Relaxed surfaces of Ta2S3 (P21/m)

Miller indices refer to the conventional cell with roughly a = 6.3 Å, b = 3.3 Å, c = 8.9 Å, beta = 103.0°. A slab's termination, or an adsorbate's site, needn't be the most stable one. Unless it was free, the lattice is the bulk crystal's, which may come from another functional.

A (10-1) slab with O added as an adsorbate (1 O, 24 S and 16 Ta atoms), relaxed in r2SCAN with the first 22 atoms held:
41
Lattice="6.6522 0 0 0 9.6089 0 0 0 23.9325" pbc="T T F"
S 0.832 0.612 6.255
S 4.158 0.612 6.255
S 2.495 7.105 6.267
S 5.821 7.105 6.267
S 2.495 3.575 6.658
S 5.821 3.575 6.658
Ta 0.832 5.331 7.017
Ta 4.158 5.331 7.017
Ta 0.832 8.369 7.799
Ta 4.158 8.369 7.799
Ta 2.495 1.292 7.918
Ta 5.821 1.292 7.918
Ta 2.495 4.358 9.049
Ta 5.821 4.358 9.049
S 0.832 6.148 9.278
S 4.158 6.148 9.278
S 2.495 9.039 9.423
S 5.821 9.039 9.423
S 0.832 2.456 9.595
S 4.158 2.456 9.595
S 2.495 4.415 11.838
S 5.821 4.415 11.838
S 0.84 7.47 12.066
S 4.149 7.47 12.066
S 5.821 0.66 12.23
Ta 0.677 2.523 12.358
Ta 4.313 2.523 12.358
S 2.495 0.856 12.506
Ta 1.045 5.576 13.538
Ta 3.945 5.576 13.538
Ta 5.821 8.117 13.705
Ta 2.495 8.084 13.751
Ta 5.821 1.489 14.484
S 0.866 3.248 14.7
S 4.123 3.248 14.7
S 5.821 6.142 15.062
Ta 2.495 1.452 15.274
S 2.495 6.288 15.35
S 0.769 9.259 15.28
S 4.22 9.259 15.28
O 2.495 1.657 16.977

A (10-1) slab (24 S and 16 Ta atoms), relaxed in r2SCAN with the first 22 atoms held:
40
Lattice="6.6522 0 0 0 9.6089 0 0 0 23.9325" pbc="T T F"
S 0.832 0.612 6.255
S 4.158 0.612 6.255
S 2.495 7.105 6.267
S 5.821 7.105 6.267
S 2.495 3.575 6.658
S 5.821 3.575 6.658
Ta 0.832 5.331 7.017
Ta 4.158 5.331 7.017
Ta 0.832 8.369 7.799
Ta 4.158 8.369 7.799
Ta 2.495 1.292 7.918
Ta 5.821 1.292 7.918
Ta 2.495 4.358 9.049
Ta 5.821 4.358 9.049
S 0.832 6.148 9.278
S 4.158 6.148 9.278
S 2.495 9.039 9.423
S 5.821 9.039 9.423
S 0.832 2.456 9.595
S 4.158 2.456 9.595
S 2.495 4.415 11.838
S 5.821 4.415 11.838
S 0.832 7.449 12.035
S 4.157 7.449 12.035
S 2.495 0.725 12.165
S 5.821 0.747 12.168
Ta 0.84 2.528 12.391
Ta 4.149 2.528 12.391
Ta 1.026 5.582 13.543
Ta 3.963 5.582 13.543
Ta 5.821 8.167 13.65
Ta 2.495 8.111 13.679
Ta 2.495 1.552 14.426
Ta 5.821 1.566 14.43
S 0.847 3.313 14.787
S 4.142 3.313 14.787
S 5.821 6.243 15.063
S 0.823 9.397 15.181
S 4.166 9.397 15.181
S 2.495 6.351 15.319

A (10-1) slab (24 S and 16 Ta atoms), relaxed in HSE06+D4 with the first 22 atoms held:
40
Lattice="6.6522 0 0 0 9.6089 0 0 0 23.9325" pbc="T T F"
S 0.832 0.612 6.255
S 4.158 0.612 6.255
S 2.495 7.105 6.267
S 5.821 7.105 6.267
S 2.495 3.575 6.658
S 5.821 3.575 6.658
Ta 0.832 5.331 7.017
Ta 4.158 5.331 7.017
Ta 0.832 8.369 7.799
Ta 4.158 8.369 7.799
Ta 2.495 1.292 7.918
Ta 5.821 1.292 7.918
Ta 2.495 4.358 9.049
Ta 5.821 4.358 9.049
S 0.832 6.148 9.278
S 4.158 6.148 9.278
S 2.495 9.039 9.423
S 5.821 9.039 9.423
S 0.832 2.456 9.595
S 4.158 2.456 9.595
S 2.495 4.415 11.838
S 5.821 4.415 11.838
S 0.834 7.435 11.962
S 4.155 7.435 11.962
S 2.495 0.731 12.103
S 5.821 0.75 12.106
Ta 0.842 2.518 12.342
Ta 4.147 2.518 12.342
Ta 1.004 5.586 13.474
Ta 3.985 5.586 13.474
Ta 5.821 8.189 13.544
Ta 2.495 8.114 13.577
Ta 2.495 1.563 14.357
Ta 5.821 1.581 14.359
S 0.849 3.32 14.712
S 4.14 3.32 14.712
S 5.821 6.281 14.979
S 0.822 9.389 15.069
S 4.168 9.389 15.069
S 2.495 6.368 15.214

A (10-1) slab with O added as an adsorbate (1 O, 24 S and 16 Ta atoms), relaxed in HSE06+D4 with the first 22 atoms held:
41
Lattice="6.6522 0 0 0 9.6089 0 0 0 23.9325" pbc="T T F"
S 0.832 0.612 6.255
S 4.158 0.612 6.255
S 2.495 7.105 6.267
S 5.821 7.105 6.267
S 2.495 3.575 6.658
S 5.821 3.575 6.658
Ta 0.832 5.331 7.017
Ta 4.158 5.331 7.017
Ta 0.832 8.369 7.799
Ta 4.158 8.369 7.799
Ta 2.495 1.292 7.918
Ta 5.821 1.292 7.918
Ta 2.495 4.358 9.049
Ta 5.821 4.358 9.049
S 0.832 6.148 9.278
S 4.158 6.148 9.278
S 2.495 9.039 9.423
S 5.821 9.039 9.423
S 0.832 2.456 9.595
S 4.158 2.456 9.595
S 2.495 4.415 11.838
S 5.821 4.415 11.838
S 0.844 7.464 11.979
S 4.145 7.464 11.979
S 5.821 0.673 12.151
Ta 0.684 2.525 12.297
Ta 4.305 2.525 12.297
S 2.495 0.846 12.417
Ta 1.028 5.596 13.477
Ta 3.961 5.596 13.477
Ta 2.495 8.087 13.643
Ta 5.821 8.107 13.587
Ta 5.821 1.5 14.396
S 0.862 3.26 14.633
S 4.127 3.26 14.633
S 5.821 6.158 14.986
Ta 2.495 1.451 15.124
S 0.76 9.256 15.148
S 4.229 9.256 15.148
S 2.495 6.315 15.255
O 2.495 1.602 16.827
